Triclinic AgAuS from first principles

AgAuS was modelled from AgAuS (P21/m; itself a constructed crystal) by rearranging the Ag and Au atoms into a pattern of space group P1.

We optimised the atoms and lattice with plane-wave r2SCAN+D3(BJ) in VASP. For comparison we relaxed it with rev-vdW-DF2 (VASP).

Computing times, on virtual CPUs of a shared Intel Xeon server
Method | k-points | One run
r2SCAN+D3(BJ) (VASP) | 5×4×4 | 4 min on 4 CPUs
rev-vdW-DF2 (VASP) | 5×4×4 | 3.7 min on 2 CPUs
TASK (VASP) | 5×4×4 | 5.5 min on 2 CPUs
One run is the wall time to compute the 12-atom cell from scratch, at fixed geometry with those k-points, plus any analysis of its bands, orbitals and charges, which differs between methods.

The cell's proportions changed by 97% as it relaxed. The formation energy's elemental references include the S8 molecule.

The crystal is triclinic (P1). Its primitive cell in POSCAR format:
AgAuS
1.0
-2.9386 0.033 4.1945
6.3838 7.6359 2.7294
-2.988 4.8368 -0.3056
S Ag Au
4 4 4
Direct
0.2175 0.6463 0.0825
0.1942 0.144 0.5687
0.7858 0.8558 0.4393
0.7891 0.3535 0.9235
0.0095 0.2596 0.2395
0.0227 0.7345 0.7297
0.9879 0.0038 0.0049
0.4888 0.2511 0.7444
0.9986 0.4964 0.5007
0.5062 0.5007 0.003
0.493 0.0012 0.5086
0.5068 0.7531 0.2551

Band gap (eV): r2SCAN+D3(BJ) gives 1.55, rev-vdW-DF2 gives 1.25
Formation energy (eV/atom): r2SCAN+D3(BJ) gives −0.107, rev-vdW-DF2 gives −0.061
Volume per atom (Å³): r2SCAN+D3(BJ) gives 22.56, rev-vdW-DF2 gives 22.94

In r2SCAN+D3(BJ) the gap is nearly direct in this ordered cell; the valence edge is mainly Au d, Ag d and S p; the conduction edge is mainly Ag p and Au p. TASK in the program VASP disagrees on the band gap, giving 2.13 eV. The hybrid HSE06+D3 in the program VASP has no result, as it relaxes the crystal to another structure.

At 0 K, the machine-learned potential PET-OMat-S+D3(BJ) finds no imaginary vibration in a supercell of 48 atoms.